Relaxed structures: F-43m BP(100) on I-43d Bi4Si3O12(100)

10 cells of BP(100) on 1 of Bi4Si3O12(100), with [012] along [001]; the film is strained by +1.1% and +1.1% in the plane and −0.6% along its normal. The learned potential PET-MAD placed the film on the substrate, for up to three pairs of terminations. DFT then relaxed up to 6 Å on each side of the interface, with the rest of the substrate held and the rest of the film rigid, and the same atoms of each slab alone.

The strained slab of F-43m BP(100) alone (100 B and 100 P atoms), relaxed in r2SCAN+rVV10:
200
Lattice="10.2388 0 0 0 10.2388 0 0 0 36" pbc="T T F"
P 0.659 0.149 6.646
P 4.755 2.197 6.648
P 8.849 4.247 6.645
P 2.708 6.292 6.646
P 6.802 8.343 6.649
B 1.97 0.315 7.949
B 9.948 1.071 7.946
B 6.067 2.366 7.949
B 10.16 4.412 7.948
B 7.899 5.169 7.946
B 4.019 6.459 7.949
B 1.758 7.212 7.948
B 3.805 3.116 7.95
B 8.113 8.511 7.952
B 5.851 9.263 7.951
P 6.022 0.684 8.957
P 2.829 1.745 8.958
P 10.116 2.73 8.956
P 6.927 3.797 8.955
P 3.975 4.777 8.957
P 0.783 5.841 8.957
P 8.07 6.827 8.957
P 4.877 7.89 8.958
P 1.927 8.871 8.957
P 8.972 9.943 8.959
B 4.419 1.196 10.076
B 8.514 3.242 10.075
B 2.372 5.29 10.075
B 6.467 7.338 10.075
B 0.324 9.386 10.074
B 7.513 0.244 10.154
B 1.37 2.292 10.152
B 5.47 4.342 10.151
B 9.564 6.389 10.151
B 3.419 8.434 10.153
P 0.843 0.712 11.222
P 4.942 2.761 11.221
P 9.038 4.807 11.219
P 2.892 6.854 11.223
P 6.988 8.901 11.225
P 8.016 1.753 11.265
P 1.873 3.8 11.265
P 5.971 5.848 11.267
P 10.068 7.896 11.265
P 3.921 9.944 11.265
B 2.375 0.211 12.371
B 9.556 1.231 12.371
B 6.471 2.259 12.372
B 3.414 3.278 12.37
B 0.328 4.307 12.372
B 7.513 5.325 12.37
B 4.424 6.355 12.371
B 1.367 7.373 12.372
B 8.522 8.402 12.371
B 5.461 9.422 12.371
P 5.967 0.72 13.499
P 2.895 1.744 13.499
P 10.062 2.768 13.499
P 6.991 3.792 13.499
P 3.919 4.816 13.499
P 0.847 5.84 13.499
P 8.014 6.863 13.499
P 4.943 7.887 13.499
P 1.871 8.911 13.499
P 9.038 9.935 13.499
B 7.503 0.208 14.624
B 4.431 1.232 14.624
B 1.359 2.256 14.624
B 8.527 3.28 14.624
B 5.455 4.304 14.624
B 2.383 5.327 14.624
B 9.55 6.351 14.624
B 6.479 7.375 14.624
B 3.407 8.399 14.624
B 0.336 9.423 14.624
P 0.847 0.72 15.749
P 8.014 1.744 15.749
P 4.943 2.768 15.749
P 1.871 3.792 15.749
P 9.038 4.816 15.749
P 5.967 5.84 15.749
P 2.895 6.863 15.749
P 10.062 7.887 15.749
P 6.991 8.911 15.749
P 3.919 9.935 15.749
B 2.383 0.208 16.874
B 9.55 1.232 16.874
B 6.479 2.256 16.874
B 3.407 3.28 16.874
B 0.336 4.304 16.874
B 7.503 5.327 16.874
B 4.431 6.351 16.874
B 1.359 7.375 16.874
B 8.527 8.399 16.874
B 5.455 9.423 16.874
P 5.967 0.72 17.999
P 2.895 1.744 17.999
P 10.062 2.768 17.999
P 6.991 3.792 17.999
P 3.919 4.816 17.999
P 0.847 5.84 17.999
P 8.014 6.863 17.999
P 4.943 7.887 17.999
P 1.871 8.911 17.999
P 9.038 9.935 17.999
B 7.503 0.208 19.124
B 4.431 1.232 19.124
B 1.359 2.256 19.124
B 8.527 3.28 19.124
B 5.455 4.304 19.124
B 2.383 5.327 19.124
B 9.55 6.351 19.124
B 6.479 7.375 19.124
B 3.407 8.399 19.124
B 0.336 9.423 19.124
P 0.847 0.72 20.249
P 8.014 1.744 20.249
P 4.943 2.768 20.249
P 1.871 3.792 20.249
P 9.038 4.816 20.249
P 5.967 5.84 20.249
P 2.895 6.863 20.249
P 10.062 7.887 20.249
P 6.991 8.911 20.249
P 3.919 9.935 20.249
B 2.383 0.208 21.374
B 9.55 1.232 21.374
B 6.479 2.256 21.374
B 3.407 3.28 21.374
B 0.336 4.304 21.374
B 7.503 5.327 21.374
B 4.431 6.351 21.374
B 1.359 7.375 21.374
B 8.527 8.399 21.374
B 5.455 9.423 21.374
P 5.967 0.72 22.499
P 2.895 1.744 22.499
P 10.062 2.768 22.499
P 6.991 3.792 22.499
P 3.919 4.816 22.499
P 0.847 5.84 22.499
P 8.014 6.863 22.499
P 4.943 7.887 22.499
P 1.871 8.911 22.499
P 9.038 9.935 22.499
B 7.503 0.208 23.624
B 4.431 1.232 23.624
B 1.359 2.256 23.624
B 8.527 3.28 23.624
B 5.455 4.304 23.624
B 2.383 5.327 23.624
B 9.55 6.351 23.624
B 6.479 7.375 23.624
B 3.407 8.399 23.624
B 0.336 9.423 23.624
P 0.847 0.721 24.73
P 4.943 2.769 24.73
P 9.038 4.817 24.73
P 2.895 6.864 24.73
P 6.991 8.912 24.73
P 8.014 1.744 24.765
P 1.871 3.792 24.765
P 5.967 5.84 24.765
P 10.062 7.888 24.765
P 3.919 9.935 24.765
B 2.343 0.221 25.872
B 9.59 1.221 25.871
B 6.439 2.269 25.872
B 3.446 3.269 25.871
B 0.295 4.317 25.872
B 7.542 5.316 25.871
B 4.391 6.365 25.872
B 1.399 7.364 25.871
B 8.486 8.412 25.872
B 5.494 9.412 25.871
P 5.965 0.723 27.02
P 2.894 1.745 27.018
P 10.06 2.77 27.02
P 6.989 3.793 27.018
P 3.917 4.818 27.02
P 0.846 5.841 27.018
P 8.012 6.866 27.02
P 4.941 7.889 27.018
P 1.869 8.914 27.02
P 9.037 9.937 27.018
B 7.648 0.653 27.988
B 4.28 0.79 27.986
B 1.505 2.701 27.988
B 8.375 2.838 27.986
B 5.6 4.749 27.988
B 2.232 4.886 27.986
B 9.696 6.796 27.988
B 6.327 6.934 27.986
B 3.553 8.844 27.988
B 0.184 8.981 27.986
P 8.027 1.74 29.442
P 1.884 3.788 29.442
P 5.979 5.835 29.442
P 10.075 7.883 29.442
P 3.932 9.931 29.442
